Relaxed structures from a DFT study of an N vacancy near the interface of Si3N4 on Si(111)

They can include metastable forms and reference structures, such as a clean host or a free molecule. Learned potentials proposed many of the starting structures, and made any amorphous part.

A periodic cell (H25N82Si172, charge -1), relaxed in HSE06:
279
Lattice="11.5491 0 0 0 13.3358 0 -0.9832 0.6514 26.3475" pbc="T T T"
Si 1.645 3.367 0.446
Si 7.493 6.508 0.428
Si 11.223 6.71 0.478
Si 3.636 0.126 0.59
Si 11.224 0.381 0.627
Si 3.675 6.99 0.588
Si 1.806 10.19 0.624
Si 5.327 3.59 0.689
Si 5.732 10.224 0.713
Si 9.448 3.388 0.904
Si 9.356 10.267 0.931
Si 7.586 0.201 1.18
Si 1.719 5.684 1.176
Si 11.347 9.018 1.257
Si 1.608 12.455 1.296
Si 7.52 8.859 1.365
Si 3.532 2.328 1.463
Si 5.493 5.765 1.487
Si 3.715 9.15 1.479
Si 5.559 12.418 1.543
Si 7.337 2.513 1.588
Si 9.39 5.663 1.551
Si 11.392 2.423 1.692
Si 9.524 12.445 1.823
Si 1.719 5.721 3.645
Si 11.364 9.039 3.707
Si 1.676 12.433 3.722
Si 3.601 2.377 3.826
Si 7.479 8.995 3.771
Si 3.666 9.098 3.827
Si 7.447 2.457 3.926
Si 9.395 5.725 3.895
Si 5.554 5.767 3.855
Si 5.535 12.431 3.877
Si 11.34 2.401 3.996
Si 9.465 12.403 4.091
Si 1.728 7.928 4.533
Si 3.608 4.615 4.578
Si 11.36 4.649 4.624
Si 9.432 7.964 4.594
Si -0.15 11.246 4.645
Si 3.592 11.324 4.581
Si 7.459 11.26 4.594
Si 1.71 1.266 4.686
Si 5.531 1.318 4.675
Si 9.372 1.325 4.74
Si 7.457 4.657 4.702
Si 5.552 7.971 4.66
Si 1.717 7.933 6.926
Si 3.606 11.312 6.929
Si 1.7 1.291 7.039
Si 5.534 1.319 7.03
Si -0.235 4.634 6.989
Si 3.61 4.612 6.978
Si 7.465 4.648 7.045
Si 5.534 7.973 7.015
Si 9.399 7.961 6.963
Si -0.195 11.296 6.992
Si 7.429 11.292 6.962
Si 9.359 1.306 7.082
Si -0.218 6.848 7.746
Si 1.716 10.168 7.712
Si 9.379 10.2 7.684
Si -0.238 0.202 7.816
Si 1.669 3.528 7.815
Si 5.548 3.542 7.847
Si 9.38 3.525 7.847
Si 3.623 6.818 7.789
Si 7.455 6.869 7.791
Si 5.505 10.207 7.78
Si 3.627 13.502 7.779
Si 7.419 13.51 7.842
Si 1.697 10.2 10.034
Si 9.354 10.203 10.012
Si -0.231 6.838 10.094
Si 7.423 6.856 10.143
Si 5.489 10.208 10.146
Si 3.628 13.493 10.113
Si 1.639 3.542 10.198
Si 5.567 3.549 10.239
Si 9.35 3.504 10.222
Si 3.635 6.799 10.169
Si 7.394 13.505 10.234
Si -0.25 13.576 10.189
Si -0.254 9.1 10.698
Si 3.603 2.392 10.811
Si 3.558 9.039 10.842
Si 7.441 9.094 10.832
Si 9.359 5.757 10.875
Si 1.691 12.417 10.866
Si 9.371 12.396 10.851
Si 1.679 5.773 11.001
Si 7.443 2.374 11.131
Si -0.285 2.464 11.111
Si 5.56 5.757 11.137
Si 5.462 12.384 11.092
Si -0.304 9.107 12.983
Si 3.569 2.406 13.105
Si 9.355 5.817 13.199
Si 3.451 9.062 13.16
Si 7.375 9.115 13.155
Si 9.35 12.373 13.171
Si 1.64 12.474 13.201
Si 1.751 5.824 13.395
Si 5.362 12.347 13.526
Si 7.447 2.337 13.598
Si -0.329 2.579 13.561
Si 5.61 5.784 13.611
Si 9.341 8.062 13.857
Si -0.244 11.28 13.868
Si 1.642 1.386 14.021
Si 7.42 11.29 13.998
Si 3.638 4.527 14.085
Si 1.489 8.081 14.064
Si 5.413 8.165 14.061
Si -0.268 5.036 14.229
Si 3.34 11.143 14.173
Si 9.479 1.077 14.287
Si 5.293 1.265 14.264
Si 7.665 4.653 14.375
H 7.617 11.127 15.467
N 9.644 8.197 15.576
N 5.37 8.883 15.643
N 0.046 11.233 15.612
N 1.929 1.469 15.729
N 3.509 3.918 15.683
H 7.242 2.053 15.764
N 0.979 8.438 15.777
N 2.917 10.496 15.808
N -0.543 5.833 15.866
N 9.723 13.611 15.87
N 4.764 1.307 15.985
H 9.352 9.092 15.953
N 8.2 4.672 16.066
H 6.194 8.681 16.203
Si 3.311 2.277 16.28
Si -0.462 7.598 16.306
Si 1.246 10.121 16.299
H 1.49 0.81 16.378
Si 10.835 12.396 16.645
Si 9.788 4.938 16.748
Si 4.226 9.666 16.686
N 7.256 2.113 16.782
H -0.19 3.104 16.848
N 10.451 3.392 17.183
Si 8.63 13.404 17.206
Si 5.892 1.15 17.274
Si 7.183 3.817 17.264
Si 4.059 4.378 17.271
N 6.92 12.992 17.338
H 3.354 12.221 17.424
N 5.689 4.46 17.463
H 3.211 7.627 17.465
H 8.143 7.791 17.501
H 2.059 5.42 17.631
N 9.534 11.911 17.648
N 0.508 13.062 17.696
N 3.585 8.52 17.766
N 5.047 10.647 17.801
N 3.247 2.883 17.867
N 2.981 5.524 18.039
N 10.79 8.132 18.025
N 0.897 10.395 17.991
Si 6.428 11.508 18.14
H 0.172 0.535 18.206
N 9.566 5.778 18.238
Si 9.234 7.412 18.392
N 3.084 12.233 18.398
N 9.305 0.991 18.522
Si 9.71 2.657 18.518
N 7.707 10.355 18.522
N 8.198 3.532 18.692
Si 1.442 11.946 18.66
N 5.157 1.496 18.901
H 10.196 5.448 18.959
Si 0.031 9.319 19.023
Si 9.137 11.149 19.091
N 6.058 8.065 19.334
Si 4.372 8.422 19.272
Si 3.799 2.577 19.411
H 7.29 0.969 19.485
Si 4.207 11.395 19.469
Si 7.239 9.221 19.647
N 5.789 12.139 19.634
H 0.1 3.264 19.745
Si 3.063 5.589 19.758
N -0.667 2.614 19.863
Si 8.688 0.505 19.999
N 8.418 7.783 19.963
N 10.254 10.118 19.966
Si 5.93 13.771 19.957
N 3.647 7.15 20.115
H 1.984 1.266 20.168
Si 7.767 4.17 20.181
N 4.049 4.176 20.271
N 6.602 5.408 20.27
N 1.101 8.961 20.345
N 4.095 9.786 20.283
N 8.469 12.226 20.318
N 1.367 11.946 20.392
N 2.62 1.964 20.536
Si 6.792 7.009 20.451
N 1.561 6.025 20.668
H 9.006 7.911 20.793
Si 2.155 7.668 20.85
N 9.247 4.376 21.014
N 6.694 3.222 21.154
Si 5.485 4.432 21.218
N 7.093 9.859 21.195
N 8.865 1.581 21.26
Si 10.011 2.841 21.321
Si 1.266 10.483 21.34
Si 2.975 12.263 21.283
N 6.176 0.753 21.581
Si 7.615 11.432 21.701
Si 10.148 10.049 21.755
Si 7.336 1.937 22.016
Si 3.714 9.608 22.009
Si 2.165 2.541 22.119
N 6.554 7.318 22.135
N 1.002 3.807 22.197
Si 0.957 5.482 22.188
N 2.648 10.873 22.274
N 2.709 8.254 22.364
Si 9.581 4.971 22.538
N 0.062 10.448 22.493
N 3.583 13.334 22.5
N -0.649 6.041 22.639
Si 6.524 8.931 22.552
N 9.018 11.075 22.562
N 9.615 8.611 22.733
Si 5.31 13.194 22.725
N 5.286 4.992 22.878
N 6.361 11.874 22.877
N 1.044 1.573 23.121
N 10.149 3.281 23.111
N 5.01 9.509 23.082
N 3.542 2.739 23.19
N 8.22 5.526 23.304
H 2.895 5.723 23.279
Si 6.578 6.086 23.374
N 1.938 6.001 23.483
N 7.726 2.033 23.641
Si 10.557 7.425 23.647
Si 0.322 3.109 23.687
Si 2.053 7.661 23.845
Si 8.878 9.841 23.773
Si 3.54 1.113 23.869
N 7.238 9.533 24.046
Si 5.883 10.65 24.038
Si 4.504 3.907 24.053
N 0.45 8.226 24.104
N 5.168 0.709 24.179
Si 0.161 9.942 24.151
Si 9.125 2.647 24.527
Si 0.889 13.786 24.503
Si 6.443 1.652 24.71
N 10.143 10.153 24.874
N 5.714 3.145 25.014
Si 8.458 5.758 24.999
H 3.949 8.256 25.024
H 2.105 10.986 24.959
N 6.822 6.459 25.113
N 9.749 6.929 25.141
N 2.519 0.753 25.181
N 0.543 3.688 25.174
H 6.425 3.834 25.247
N 3.016 7.916 25.222
N 1.168 10.737 25.245
H 2.985 5.231 25.334
H 10.075 11.091 25.252
H 5.05 12.297 25.26
N 9.904 1.452 25.366
N 3.841 4.698 25.393
N 5.06 11.279 25.362
N 8.671 4.098 25.487
H 8.152 13.948 25.743
H 8.169 11.297 25.848
N 7.158 0.759 25.904

A periodic cell (H25N82Si172, charge -1), relaxed in HSE06:
279
Lattice="11.5491 0 0 0 13.3358 0 -0.9832 0.6514 26.3475" pbc="T T T"
Si 7.52 6.482 0.445
Si 1.663 3.369 0.486
Si 11.236 6.696 0.464
Si 3.709 6.997 0.567
Si 1.818 10.209 0.609
Si 11.238 0.295 0.692
Si 5.352 3.639 0.745
Si 5.761 10.212 0.722
Si 3.545 0.183 0.759
Si 9.458 3.361 0.884
Si 9.362 10.231 0.911
Si 7.573 0.23 1.179
Si 1.738 5.696 1.152
Si 11.369 9.013 1.227
Si 7.532 8.834 1.387
Si 5.515 5.8 1.541
Si 3.722 9.153 1.459
Si 1.612 12.408 1.47
Si 5.54 12.425 1.521
Si 3.553 2.385 1.554
Si 7.348 2.529 1.599
Si 9.419 5.641 1.55
Si 11.388 2.389 1.693
Si 9.482 12.404 1.811
Si 1.73 5.701 3.64
Si 11.369 9.025 3.69
Si 7.492 8.982 3.784
Si 3.669 9.083 3.813
Si 1.662 12.406 3.843
Si 3.599 2.4 3.895
Si 7.449 2.45 3.934
Si 9.406 5.702 3.895
Si 5.563 5.775 3.896
Si 5.533 12.426 3.862
Si 11.341 2.381 4.001
Si 9.468 12.39 4.086
Si 1.73 7.915 4.522
Si 3.614 4.631 4.621
Si 11.37 4.631 4.625
Si 9.445 7.945 4.59
Si 3.61 11.298 4.599
Si 7.456 11.252 4.586
Si 1.708 1.266 4.725
Si 5.534 1.307 4.68
Si 9.37 1.31 4.742
Si 7.466 4.647 4.714
Si 5.557 7.978 4.678
Si -0.175 11.211 4.681
Si 1.715 7.912 6.918
Si 3.611 11.29 6.941
Si 5.534 1.302 7.031
Si -0.231 4.606 6.993
Si 3.609 4.605 7.007
Si 9.404 7.938 6.956
Si 5.534 7.966 7.028
Si -0.211 11.273 7.015
Si 7.428 11.281 6.956
Si 1.697 1.277 7.069
Si 9.357 1.288 7.086
Si 7.468 4.628 7.053
Si -0.217 6.822 7.738
Si 1.712 10.148 7.705
Si 9.367 10.174 7.683
Si 1.671 3.511 7.838
Si 3.621 6.81 7.795
Si 7.458 6.851 7.784
Si 5.512 10.196 7.792
Si -0.244 13.519 7.827
Si 3.63 13.484 7.782
Si 7.416 13.495 7.845
Si 5.549 3.52 7.851
Si 9.38 3.503 7.856
Si 1.69 10.179 10.026
Si 9.346 10.177 10.002
Si -0.235 6.805 10.083
Si 7.423 6.831 10.132
Si 3.629 13.47 10.115
Si 1.637 3.511 10.217
Si 5.566 3.516 10.239
Si 9.341 3.473 10.233
Si 3.628 6.775 10.165
Si 5.491 10.191 10.153
Si 7.385 13.486 10.234
Si -0.257 13.555 10.195
Si -0.261 9.067 10.671
Si 3.606 2.362 10.827
Si 3.554 9.016 10.817
Si 7.442 9.068 10.822
Si 9.36 12.371 10.835
Si 9.355 5.73 10.87
Si 1.689 12.399 10.861
Si 1.674 5.745 10.997
Si -0.293 2.438 11.123
Si 5.559 5.728 11.111
Si 5.46 12.365 11.105
Si 7.432 2.345 11.155
Si -0.315 9.068 12.951
Si 3.577 2.365 13.124
Si 3.438 9.024 13.124
Si 7.378 9.083 13.138
Si 9.33 12.348 13.148
Si 9.343 5.783 13.193
Si 1.634 12.464 13.195
Si 1.737 5.779 13.383
Si 5.354 12.313 13.541
Si 7.418 2.292 13.634
Si -0.35 2.548 13.57
Si 5.608 5.743 13.565
Si -0.258 11.25 13.805
Si 9.337 8.027 13.852
Si 1.637 1.384 14.032
Si 1.476 8.034 14.026
Si 5.41 8.109 13.987
Si 7.414 11.252 13.99
Si 3.641 4.503 14.066
Si 3.329 11.103 14.136
Si -0.285 5 14.229
Si 9.446 1.046 14.28
Si 5.263 1.208 14.347
Si 7.646 4.618 14.367
H 7.622 11.084 15.456
N 0.021 11.18 15.534
N 9.642 8.169 15.566
N 5.366 8.787 15.578
N 1.926 1.51 15.73
N 3.549 3.929 15.67
N 0.972 8.384 15.727
H 6.995 2.111 15.826
N 2.91 10.427 15.752
N 9.685 13.551 15.831
N -0.569 5.802 15.851
H 9.35 9.064 15.945
N 4.731 1.248 16.063
N 8.152 4.677 16.051
H 6.161 8.536 16.159
Si 1.22 10.071 16.231
Si 3.32 2.297 16.297
Si -0.465 7.562 16.302
H 1.477 0.841 16.373
Si 4.23 9.591 16.591
Si 10.831 12.352 16.581
Si 9.741 4.929 16.733
N 7.107 2.185 16.834
H -0.225 3.123 16.868
N 10.385 3.375 17.14
Si 8.649 13.353 17.212
Si 7.115 3.873 17.285
Si 4.045 4.439 17.271
N 6.929 12.993 17.348
Si 5.853 1.131 17.422
N 5.663 4.612 17.491
H 3.202 7.603 17.472
H 8.163 7.876 17.528
N 0.548 13.067 17.522
H 3.298 12.402 17.56
H 2.014 5.425 17.658
N 3.641 8.482 17.736
N 5.1 10.614 17.653
N 9.57 11.886 17.652
N 3.253 2.955 17.858
N 0.846 10.35 17.88
N 2.943 5.583 18.029
N 10.816 8.09 18.017
H 0.158 0.48 18.092
Si 6.46 11.533 18.146
N 9.507 5.782 18.208
Si 9.244 7.422 18.397
N 9.264 0.992 18.484
Si 9.651 2.646 18.488
N 7.719 10.387 18.541
N 2.991 12.093 18.476
Si 1.297 11.906 18.608
N 8.148 3.555 18.693
N 5.002 1.421 19.008
H 10.017 5.377 18.985
Si 0.044 9.323 18.997
Si 4.248 11.133 19.11
Si 9.171 11.171 19.132
Si 4.408 8.371 19.252
Si 3.711 2.617 19.431
N 6.097 8.099 19.355
H 7.1 0.959 19.582
N 5.622 12.071 19.566
H 0.102 3.221 19.7
Si 7.295 9.248 19.676
N -0.722 2.649 19.822
Si 3.043 5.632 19.753
Si 8.455 0.568 19.919
N 10.212 10.017 19.949
N 8.429 7.768 19.989
H 2.114 1.131 20.202
Si 7.703 4.161 20.19
N 3.682 7.164 20.152
N 4.079 9.785 20.19
N 0.837 11.954 20.177
N 4.001 4.221 20.28
N 6.563 5.421 20.305
N 1.157 9.053 20.297
N 8.488 12.256 20.335
Si 5.109 13.546 20.25
N 2.482 2.04 20.48
Si 6.798 7.017 20.463
N 1.544 6.149 20.615
Si 2.177 7.784 20.827
H 9.035 7.895 20.806
N 9.206 4.427 20.972
N 8.814 1.615 21.218
N 6.632 3.235 21.198
Si 5.429 4.453 21.236
N 7.143 9.919 21.215
Si 1.288 10.754 21.2
Si 9.951 2.859 21.259
N 6.095 0.697 21.637
Si 10.291 9.992 21.722
Si 7.786 11.464 21.753
Si 3.491 12.701 21.796
Si 3.753 9.772 21.937
Si 7.274 1.883 21.959
N 2.782 11.149 21.99
N 1.066 3.858 22.098
Si 1.007 5.525 22.099
N 6.521 7.352 22.147
Si 2.115 2.239 22.209
N 2.738 8.432 22.352
Si 9.534 5.022 22.485
Si 6.532 8.975 22.523
N 0.211 10.417 22.473
N 9.175 10.998 22.551
N 2.732 0.579 22.652
N -0.612 5.997 22.671
N 9.722 8.547 22.71
N 5.249 5.03 22.908
Si 5.454 13.026 22.852
N 5.065 9.697 23.015
N 10.056 3.377 23.094
N 6.753 11.951 23.128
N 0.655 1.769 23.226
H 2.942 5.749 23.196
N 8.197 5.556 23.302
N 3.402 2.831 23.391
N 1.996 6.064 23.402
Si 6.557 6.112 23.381
Si 0.24 3.402 23.492
N 7.726 1.933 23.625
Si 10.635 7.397 23.665
Si 8.947 9.755 23.721
Si 2.123 7.72 23.799
N 7.302 9.448 24.037
Si 3.389 1.211 24.063
Si 4.46 3.962 24.093
Si 0.207 9.953 24.124
Si 6.048 10.669 24.073
N 0.514 8.227 24.154
N 5.035 0.644 24.274
Si 9.151 2.559 24.471
Si 6.381 1.645 24.678
Si 0.605 1.616 24.904
N 10.175 10.076 24.872
H 1.876 11.453 24.879
N 5.693 3.14 24.994
Si 8.478 5.707 24.988
H 3.991 8.328 25.043
N 9.793 6.868 25.145
N 0.593 3.421 25.187
H 6.413 3.815 25.236
N 6.847 6.419 25.152
N 3.085 7.907 25.205
N 1.111 10.889 25.219
H 10.074 11.023 25.215
N 10.342 1.387 25.298
H 5.035 12.253 25.253
N 2.198 0.968 25.385
H 3.276 5.566 25.409
N 5.183 11.25 25.405
N 8.723 4.006 25.47
N 3.944 4.812 25.471
H 7.738 13.443 25.6
H 8.177 11.274 25.827
N 7.262 0.941 25.927

A periodic cell (H25N83Si172), relaxed in r2SCAN:
280
Lattice="11.5491 0 0 0 13.3358 0 -0.9832 0.6514 26.3475" pbc="T T T"
Si 7.465 6.529 0.424
Si 1.589 3.471 0.483
Si 11.193 6.739 0.487
Si 11.141 0.42 0.58
Si 3.665 7.014 0.586
Si 1.787 10.237 0.641
Si 3.544 0.23 0.682
Si 5.28 3.624 0.685
Si 5.716 10.257 0.705
Si 9.399 3.404 0.893
Si 9.334 10.285 0.913
Si 7.519 0.196 1.098
Si 1.701 5.754 1.218
Si 11.331 9.046 1.263
Si 7.504 8.886 1.383
Si 1.584 12.477 1.377
Si 3.487 2.415 1.527
Si 5.488 5.792 1.505
Si 3.718 9.171 1.473
Si 7.314 2.506 1.57
Si 9.374 5.681 1.57
Si 5.5 12.456 1.557
Si 11.378 2.44 1.702
Si 9.48 12.464 1.789
Si 1.699 5.754 3.676
Si 11.342 9.061 3.713
Si 7.462 9.017 3.784
Si 3.638 9.122 3.825
Si 1.63 12.459 3.774
Si 3.574 2.419 3.873
Si 7.417 2.463 3.913
Si 9.371 5.745 3.908
Si 5.532 5.787 3.869
Si 5.505 12.448 3.886
Si 11.307 2.42 4.003
Si 9.424 12.432 4.064
Si 3.589 4.651 4.615
Si 11.341 4.669 4.64
Si 1.707 7.956 4.553
Si 9.417 7.983 4.607
Si 3.569 11.342 4.598
Si 7.436 11.28 4.606
Si 1.685 1.297 4.716
Si 5.51 1.333 4.689
Si 9.345 1.341 4.749
Si 7.438 4.664 4.702
Si 5.535 7.997 4.665
Si 11.352 11.265 4.655
Si 1.708 7.946 6.94
Si 3.595 11.318 6.942
Si 5.529 1.321 7.042
Si -0.242 4.638 7.006
Si 3.605 4.625 7.005
Si 7.457 4.646 7.046
Si 5.525 7.984 7.02
Si 9.394 7.967 6.973
Si -0.218 11.308 7
Si 7.424 11.303 6.974
Si 1.688 1.3 7.066
Si 9.346 1.312 7.093
Si 1.7 10.181 7.714
Si 9.371 10.203 7.697
Si -0.25 0.208 7.834
Si 1.667 3.537 7.837
Si 3.618 6.83 7.8
Si -0.222 6.853 7.758
Si 7.45 6.869 7.786
Si 5.503 10.216 7.788
Si 3.623 13.507 7.792
Si 5.545 3.54 7.857
Si 9.372 3.528 7.861
Si 7.415 13.515 7.864
Si 1.698 10.2 10.035
Si 9.364 10.196 10.02
Si -0.221 6.83 10.107
Si 7.431 6.844 10.138
Si 3.64 13.485 10.127
Si 1.654 3.534 10.218
Si 5.579 3.526 10.245
Si 9.354 3.495 10.238
Si 3.643 6.793 10.172
Si 5.501 10.206 10.152
Si -0.246 13.569 10.207
Si 7.406 13.499 10.257
Si -0.242 9.092 10.707
Si 3.618 2.378 10.833
Si 3.566 9.036 10.824
Si 7.456 9.083 10.823
Si 9.368 5.75 10.88
Si 1.701 12.412 10.872
Si 9.381 12.382 10.876
Si 1.694 5.765 11.013
Si -0.273 2.459 11.119
Si 5.57 5.733 11.118
Si 5.479 12.375 11.112
Si 7.454 2.362 11.164
Si -0.272 9.084 12.993
Si 3.605 2.361 13.13
Si 3.48 9.039 13.135
Si 7.406 9.084 13.14
Si 9.375 5.799 13.203
Si 9.383 12.344 13.198
Si 1.673 12.454 13.208
Si 1.784 5.798 13.406
Si 7.473 2.305 13.643
Si -0.297 2.568 13.561
Si 5.63 5.722 13.575
Si 5.402 12.32 13.553
Si 9.37 8.044 13.863
Si -0.199 11.254 13.881
Si 1.666 1.364 14.031
Si 5.444 8.08 13.977
Si 7.453 11.245 14.017
Si 3.662 4.484 14.1
Si 1.529 8.056 14.065
Si -0.241 5.024 14.227
Si 3.385 11.116 14.161
Si 9.532 1.061 14.294
Si 5.315 1.219 14.331
Si 7.686 4.631 14.379
H 7.646 11.036 15.484
N 9.682 8.2 15.58
N 5.388 8.692 15.596
N 0.136 11.22 15.623
N 1.945 1.456 15.742
N 3.546 3.883 15.704
H 7.148 2.066 15.811
N 1.029 8.417 15.788
N 2.983 10.438 15.795
N -0.523 5.833 15.858
N 9.838 13.605 15.866
H 9.378 9.092 15.963
N 4.775 1.242 16.06
N 8.195 4.695 16.073
H 6.155 8.379 16.188
Si 3.332 2.245 16.317
Si -0.424 7.589 16.307
Si 1.313 10.094 16.311
H 1.509 0.795 16.391
Si 4.286 9.546 16.593
Si 9.802 4.935 16.734
Si -0.61 12.392 16.654
N 7.208 2.154 16.826
H -0.178 3.102 16.806
N 10.45 3.379 17.12
Si 8.744 13.391 17.201
Si 7.174 3.848 17.285
Si 4.061 4.372 17.296
N 7.026 12.975 17.259
Si 5.927 1.113 17.367
N 5.685 4.515 17.509
H 3.202 7.601 17.479
H 8.189 7.781 17.513
H 3.468 12.412 17.548
N 5.197 10.549 17.635
N 9.639 11.897 17.642
H 2.028 5.356 17.659
N 0.621 13.044 17.734
N 3.646 8.474 17.756
N 3.238 2.87 17.897
N 2.953 5.51 18.049
N 10.833 8.125 18.029
N 0.982 10.372 18.015
Si 6.588 11.473 18.02
H 0.245 0.505 18.244
N 9.602 5.766 18.229
Si 9.278 7.393 18.401
N 9.402 0.993 18.495
Si 9.738 2.66 18.485
N 7.828 10.32 18.494
N 3.185 12.136 18.483
N 8.22 3.547 18.686
Si 1.522 11.914 18.702
N 5.074 1.395 18.986
H 10.128 5.375 19.003
Si 0.08 9.299 19.023
Si 4.416 11.115 19.121
Si 9.226 11.172 19.102
N 6.117 8.076 19.335
Si 4.424 8.342 19.264
H 7.252 0.983 19.426
Si 3.734 2.534 19.457
N 5.831 12.027 19.462
Si 7.327 9.22 19.646
H 0.091 3.44 19.664
N -0.616 2.729 19.812
Si 3.064 5.548 19.767
Si 8.567 0.579 19.924
N 8.469 7.756 19.98
N 10.336 10.12 19.977
H 1.702 1.504 20.068
N 3.698 7.1 20.128
Si 5.478 13.535 20.13
Si 7.769 4.162 20.176
N 4.125 9.784 20.216
N 4.037 4.139 20.287
N 6.594 5.4 20.274
N 1.167 8.938 20.343
N 8.542 12.252 20.287
N 1.468 11.935 20.435
Si 6.822 6.996 20.451
N 2.453 1.981 20.561
N 1.57 6.024 20.67
H 9.065 7.877 20.807
Si 2.206 7.642 20.855
N 9.254 4.458 20.984
N 8.954 1.647 21.204
N 6.691 3.202 21.152
Si 5.484 4.407 21.21
N 7.19 9.884 21.189
Si 10.07 2.924 21.292
Si 1.361 10.426 21.337
N 4.278 12.964 21.268
N 6.491 0.591 21.479
Si 2.714 12.457 21.637
Si 7.737 11.48 21.687
Si 10.224 10.063 21.755
Si 7.419 1.913 21.942
Si 3.802 9.634 21.983
N 6.528 7.334 22.121
Si 1.946 2.511 22.161
N 0.849 3.849 22.217
Si 0.918 5.517 22.184
N 2.781 8.274 22.349
N 2.731 10.866 22.285
Si 9.523 5.044 22.522
Si 6.603 8.948 22.535
N 0.15 10.447 22.489
Si 5.478 13.078 22.517
N 9.12 11.104 22.567
N -0.67 6.095 22.651
N 9.671 8.64 22.744
N 5.24 4.971 22.875
N 5.091 9.546 23.048
N 6.535 11.853 22.954
N 2.42 13.379 23.011
N 10 3.397 23.148
N 0.668 1.721 23.204
N 3.374 2.717 23.189
H 2.902 5.767 23.179
N 8.165 5.591 23.296
Si 6.513 6.105 23.369
N 1.953 6.03 23.45
N 7.638 2.015 23.608
Si 10.583 7.462 23.675
Si 0.123 3.247 23.765
Si 2.094 7.689 23.829
Si 8.933 9.87 23.772
N 5.03 0.592 23.901
Si 3.433 1.117 23.917
Si 4.394 3.883 24.016
N 0.496 8.265 24.149
N 7.308 9.506 24.061
Si 5.967 10.643 24.057
Si 0.21 9.988 24.154
Si 1.144 13.707 24.17
Si 8.989 2.687 24.504
Si 6.309 1.53 24.565
N 10.196 10.2 24.88
N 5.522 2.973 24.953
Si 8.406 5.806 24.986
H 4.002 8.225 25.047
H 2.136 11.079 24.997
N 6.764 6.499 25.114
N 9.728 6.963 25.149
N 0.429 3.895 25.21
N 3.041 7.95 25.224
N 1.158 10.932 25.231
H 10.112 11.146 25.239
H 5.018 12.268 25.21
N 2.446 0.879 25.307
H 6.226 3.633 25.285
H 3.046 5.361 25.316
N 9.756 1.498 25.36
N 3.829 4.723 25.38
N 5.068 11.257 25.351
N 8.566 4.138 25.485
H 7.97 13.838 25.627
H 8.157 11.297 25.824
N 6.97 13.959 25.792
